Relaxed surfaces of Rh2WO6 (P42/mnm)

Miller indices refer to the conventional cell with roughly a = 4.6 Å, c = 9.0 Å. A slab's termination, or an adsorbate's site, needn't be the most stable one. Unless it was free, the lattice is the bulk crystal's, which may come from another functional.

A (110) slab (48 O, 16 Rh and 8 W atoms), relaxed in r2SCAN+rVV10:
72
Lattice="6.5135 0 0 0 9.0781 0 0 0 27.1146" pbc="T T F"
O 0 0 7.418
O 0 3.08 7.37
O 0 5.998 7.37
W 0 4.539 8.445
O 1.989 4.539 8.54
O 4.525 4.539 8.54
O 2.004 1.379 8.616
O 4.51 1.379 8.616
Rh 0 1.487 8.62
Rh 0 7.591 8.62
O 2.004 7.699 8.616
O 4.51 7.699 8.616
Rh 3.257 3.01 8.68
Rh 3.257 6.068 8.68
W 3.257 0 8.937
O 0 3.131 9.88
O 0 5.947 9.88
O 0 0 9.966
O 3.257 0 10.734
O 3.257 3.095 10.664
O 3.257 5.983 10.664
W 0 0 11.894
O 1.275 1.432 11.927
O 5.239 1.432 11.927
Rh 0 3.028 11.851
O 1.313 4.539 11.866
W 3.257 4.539 11.925
O 5.2 4.539 11.866
Rh 0 6.051 11.851
O 1.275 7.646 11.927
O 5.239 7.646 11.927
Rh 3.257 1.557 12.011
Rh 3.257 7.521 12.011
O 3.257 0 13.278
O 3.257 3.14 13.251
O 3.257 5.938 13.251
O 0 0 13.836
O 0 3.14 13.864
O 0 5.938 13.864
Rh 0 1.557 15.103
Rh 0 7.521 15.103
W 3.257 0 15.22
O 1.982 1.432 15.187
O 4.531 1.432 15.187
W 0 4.539 15.189
O 1.943 4.539 15.249
O 4.57 4.539 15.249
O 1.982 7.646 15.187
O 4.531 7.646 15.187
Rh 3.257 3.028 15.263
Rh 3.257 6.051 15.263
O 0 0 16.38
O 0 3.095 16.451
O 0 5.983 16.451
O 3.257 0 17.148
O 3.257 3.131 17.235
O 3.257 5.947 17.235
W 0 0 18.178
Rh 0 3.01 18.434
Rh 0 6.068 18.434
O 1.253 1.379 18.498
O 5.26 1.379 18.498
Rh 3.257 1.487 18.495
Rh 3.257 7.591 18.495
O 1.253 7.699 18.498
O 5.26 7.699 18.498
O 1.268 4.539 18.575
O 5.246 4.539 18.575
W 3.257 4.539 18.67
O 3.257 0 19.697
O 3.257 3.08 19.745
O 3.257 5.998 19.745

A (110) slab (48 O, 16 Rh and 8 W atoms), relaxed in r2SCAN+rVV10:
72
Lattice="6.5135 0 0 0 9.0781 0 0 0 28.4196" pbc="T T F"
O 0 0 7.348
O 3.257 3.064 8.09
O 3.257 6.015 8.09
W 0 0 9.057
W 3.257 4.539 9.114
O 1.277 4.539 9.209
O 5.236 4.539 9.209
O 1.282 1.423 9.347
O 5.231 1.423 9.347
O 1.282 7.655 9.347
O 5.231 7.655 9.347
Rh 3.257 1.508 9.405
Rh 0 2.994 9.379
Rh 0 6.084 9.379
Rh 3.257 7.571 9.405
O 3.257 3.137 10.604
O 3.257 5.941 10.604
O 3.257 0 10.667
O 0 0 11.304
O 0 3.115 11.292
O 0 5.964 11.292
Rh 0 1.512 12.541
Rh 3.257 3.018 12.54
Rh 3.257 6.06 12.54
Rh 0 7.566 12.541
W 3.257 0 12.61
O 1.983 1.425 12.576
O 4.531 1.425 12.576
W 0 4.539 12.641
O 1.948 4.539 12.574
O 4.565 4.539 12.574
O 1.983 7.653 12.576
O 4.531 7.653 12.576
O 0 0 13.865
O 0 3.128 13.863
O 0 5.95 13.863
O 3.257 0 14.554
O 3.257 3.128 14.556
O 3.257 5.95 14.556
W 0 0 15.81
O 1.274 1.425 15.843
O 5.24 1.425 15.843
O 1.309 4.539 15.846
W 3.257 4.539 15.779
O 5.205 4.539 15.846
O 1.274 7.653 15.843
O 5.24 7.653 15.843
Rh 3.257 1.512 15.879
Rh 0 3.018 15.88
Rh 0 6.06 15.88
Rh 3.257 7.566 15.879
O 3.257 0 17.115
O 3.257 3.115 17.128
O 3.257 5.964 17.128
O 0 0 17.752
O 0 3.137 17.816
O 0 5.941 17.816
Rh 0 1.508 19.015
Rh 3.257 2.994 19.041
Rh 3.257 6.084 19.041
Rh 0 7.571 19.015
O 1.974 1.423 19.072
O 4.539 1.423 19.072
O 1.974 7.655 19.072
O 4.539 7.655 19.072
O 1.98 4.539 19.21
O 4.534 4.539 19.21
W 0 4.539 19.306
W 3.257 0 19.363
O 0 3.064 20.33
O 0 6.015 20.33
O 3.257 0 21.072

A (100) slab (36 O, 12 Rh and 6 W atoms), relaxed in r2SCAN+rVV10:
54
Lattice="4.6058 0 0 0 9.0781 0 0 0 28.0959" pbc="T T F"
O 0.717 1.404 7.287
O 0.717 7.674 7.287
O 0.694 4.539 7.375
W 0.245 0 8.321
Rh 4.59 3.038 8.306
Rh 4.59 6.04 8.306
O 3.674 1.367 9.111
O 3.674 7.711 9.111
O 3.666 4.539 9.229
O 1.464 0 9.666
O 1.385 3.103 9.677
O 1.385 5.976 9.677
Rh 2.362 1.528 10.577
W 2.289 4.539 10.602
Rh 2.362 7.55 10.577
O 3.298 0 11.484
O 3.219 3.112 11.484
O 3.219 5.967 11.484
O 0.958 1.422 12.01
O 0.927 4.539 11.973
O 0.958 7.656 12.01
W 0.045 0 12.902
Rh 0.016 3.006 12.894
Rh 0.016 6.073 12.894
O 3.716 1.414 13.791
O 3.693 4.539 13.796
O 3.716 7.664 13.791
O 1.39 0 14.3
O 1.413 3.125 14.305
O 1.413 5.953 14.305
Rh 2.319 1.533 15.202
W 2.348 4.539 15.194
Rh 2.319 7.545 15.202
O 3.23 0 16.122
O 3.261 3.117 16.086
O 3.261 5.961 16.086
O 0.917 1.427 16.612
O 0.995 4.539 16.611
O 0.917 7.651 16.612
W 4.592 0 17.494
Rh 0.059 3.011 17.518
Rh 0.059 6.067 17.518
O 3.688 1.437 18.419
O 3.767 4.539 18.43
O 3.688 7.642 18.419
O 1.363 0 18.867
O 1.371 3.172 18.985
O 1.371 5.907 18.985
Rh 2.287 1.501 19.79
W 2.548 4.539 19.775
Rh 2.287 7.577 19.79
O 2.997 0 20.721
O 3.02 3.135 20.809
O 3.02 5.943 20.809

A (210) slab (60 O, 20 Rh and 10 W atoms), relaxed in r2SCAN+rVV10 with the first 36 atoms held:
90
Lattice="9.0781 0 0 0 10.2988 0 0 0 25.656" pbc="T T F"
O 1.418 7.027 11.291
O 4.539 7.004 11.283
O 7.66 7.027 11.291
O 0 1.442 11.49
O 3.121 1.434 11.513
O 5.957 1.434 11.513
W 0 8.239 11.695
Rh 3.011 8.239 11.695
Rh 6.068 8.239 11.695
O 0 4.738 11.9
O 3.121 4.745 11.877
O 5.957 4.745 11.877
O 1.418 9.451 12.099
O 4.539 9.474 12.107
O 7.66 9.451 12.099
Rh 1.529 1.03 12.725
W 4.539 1.03 12.725
Rh 7.55 1.03 12.725
O 4.539 2.884 13.343
O 1.418 2.907 13.351
O 7.66 2.907 13.351
O 0 7.621 13.549
O 3.121 7.613 13.572
O 5.957 7.613 13.572
W 0 4.12 13.755
Rh 3.011 4.12 13.755
Rh 6.068 4.12 13.755
O 3.121 0.626 13.937
O 5.957 0.626 13.937
O 0 0.618 13.96
O 1.418 5.332 14.159
O 7.66 5.332 14.159
O 4.539 5.355 14.167
Rh 1.529 7.209 14.785
W 4.539 7.209 14.785
Rh 7.55 7.209 14.785
O 3.144 9.347 7.415
O 5.934 9.347 7.415
O 0 9.281 7.489
Rh 1.51 9.234 8.639
Rh 7.568 9.234 8.639
W 4.539 9.498 8.554
O 1.387 0.896 9.044
O 7.691 0.896 9.044
O 4.539 0.976 8.992
O 0 5.578 9.523
O 3.092 5.577 9.473
O 5.986 5.577 9.473
Rh 2.977 2.113 9.6
Rh 6.101 2.113 9.6
W 0 1.986 9.782
O 3.173 8.87 9.824
O 5.905 8.87 9.824
O 1.371 3.292 9.928
O 4.539 3.332 9.929
O 7.707 3.292 9.928
O 0 8.941 9.9
W 4.539 5.216 10.505
Rh 1.498 5.16 10.659
Rh 7.58 5.16 10.659
O 4.539 9.029 15.467
O 1.384 9.061 15.521
O 7.694 9.061 15.521
O 0 3.481 15.579
O 3.104 3.454 15.639
O 5.975 3.454 15.639
W 0 0.071 15.664
Rh 3.009 10.278 15.817
Rh 6.07 10.278 15.817
O 3.107 6.788 16.023
O 5.971 6.788 16.023
O 0 6.857 16.003
O 1.399 1.147 16.304
O 4.539 1.144 16.324
O 7.679 1.147 16.304
Rh 1.482 3.092 16.869
Rh 7.596 3.092 16.869
W 4.539 2.989 16.994
O 4.539 4.912 17.44
O 1.358 4.948 17.514
O 7.72 4.948 17.514
W 0 6.335 17.746
Rh 3.034 6.116 17.849
Rh 6.044 6.116 17.849
O 0 2.672 17.995
O 3.089 2.705 18.043
O 5.989 2.705 18.043
O 4.539 7.149 18.394
O 1.403 7.22 18.469
O 7.675 7.22 18.469

A (211) slab (72 O, 24 Rh and 12 W atoms), relaxed in r2SCAN+rVV10:
108
Lattice="10.1797 0 0 4.1677 9.4178 0 0 0 27.7756" pbc="T T F"
O 6.334 7.748 7.494
O 8.814 1.748 7.843
O 9.066 6.799 7.925
O 6.843 5.148 8.216
Rh 7.759 3.439 8.345
Rh 4.583 8.153 8.393
W 7.414 6.846 8.63
O 0.891 0.593 8.669
O 9.594 4.053 8.695
O 11.741 5.55 8.766
W 10.077 2.217 9.048
O 13.01 8.401 9.215
O 1.703 2.826 9.326
O 4.222 4.211 9.326
O 7.842 8.749 9.405
Rh 2.687 1.036 9.51
Rh 9.99 5.823 9.494
O 5.43 7.103 9.696
O 6.744 2.938 10.025
O 4.478 1.621 10.122
Rh 2.381 4.552 10.161
O 8.105 6.173 10.322
O 10.584 7.545 10.267
Rh 9.539 9.26 10.279
O 9.528 1.835 10.722
W 5.025 3.448 10.743
O 2.905 6.286 10.944
W 12.348 8.048 10.866
O 7.208 0.314 11.001
O 10.779 4.834 11.031
O 2.169 0.649 11.345
O 5.742 5.119 11.431
Rh 4.777 6.899 11.515
Rh 7.705 2.128 11.606
O 3.43 3.603 11.736
O 13.971 8.679 11.689
O 8.849 8.964 12.034
O 8.472 3.88 12.152
Rh 7.527 5.714 12.151
O 6.561 7.484 12.222
Rh 10.531 0.998 12.281
O 5.917 2.506 12.345
O 11.665 7.697 12.733
O 11.068 2.84 12.827
W 10.123 4.54 12.836
O 9.361 6.266 12.912
W 7.136 9.228 12.911
O 8.749 1.313 13.139
O 4.247 6.462 13.434
O 3.599 1.53 13.512
Rh 9.893 8.064 13.537
Rh 2.697 3.314 13.569
O 11.835 5.05 13.559
O 1.309 0.082 13.798
O 6.787 5.345 13.977
O 6.44 0.378 14.216
Rh 5.399 2.113 14.206
Rh 12.55 6.781 14.239
O 4.497 3.897 14.264
O 8.016 8.383 14.342
O 9.526 4.115 14.637
W 8.152 0.887 14.94
O 7.207 2.587 14.949
W 5.127 5.617 14.865
O 13.083 8.579 14.863
O 10.778 7.148 15.043
O 2.179 2.921 15.431
Rh 7.744 4.429 15.495
O 9.803 1.547 15.623
O 5.703 7.361 15.554
Rh 4.737 9.131 15.625
O 3.415 5.881 15.742
O 4.666 1.824 16.04
O 8.472 6.166 16.087
Rh 10.57 3.299 16.17
O 2.354 0.308 16.345
Rh 7.487 7.946 16.261
O 5.927 4.778 16.431
O 7.497 0.593 16.745
O 11.068 5.113 16.775
O 9.359 8.559 16.831
W 10.095 6.797 16.91
W 3.071 1.979 17.033
O 8.748 3.593 17.053
Rh 2.724 5.585 17.497
O 11.86 7.3 17.508
O 4.158 8.672 17.453
Rh 5.715 0.875 17.615
O 3.618 3.806 17.653
O 1.352 2.489 17.75
O 6.833 7.742 18.079
Rh 5.409 4.391 18.265
Rh 12.453 9.022 18.282
O 3.874 1.216 18.45
O 6.393 2.602 18.45
O 4.421 6.096 18.37
O 9.433 6.444 18.56
W 8.199 3.21 18.727
O 10.703 9.295 19.009
O 8.681 1.375 19.08
O 7.204 4.834 19.106
W 4.849 7.999 19.145
Rh 10.517 1.988 19.431
Rh 7.68 6.691 19.383
O 1.253 0.279 19.559
O 9.462 3.679 19.932
O 13.377 8.046 19.851
O 5.93 7.097 20.282
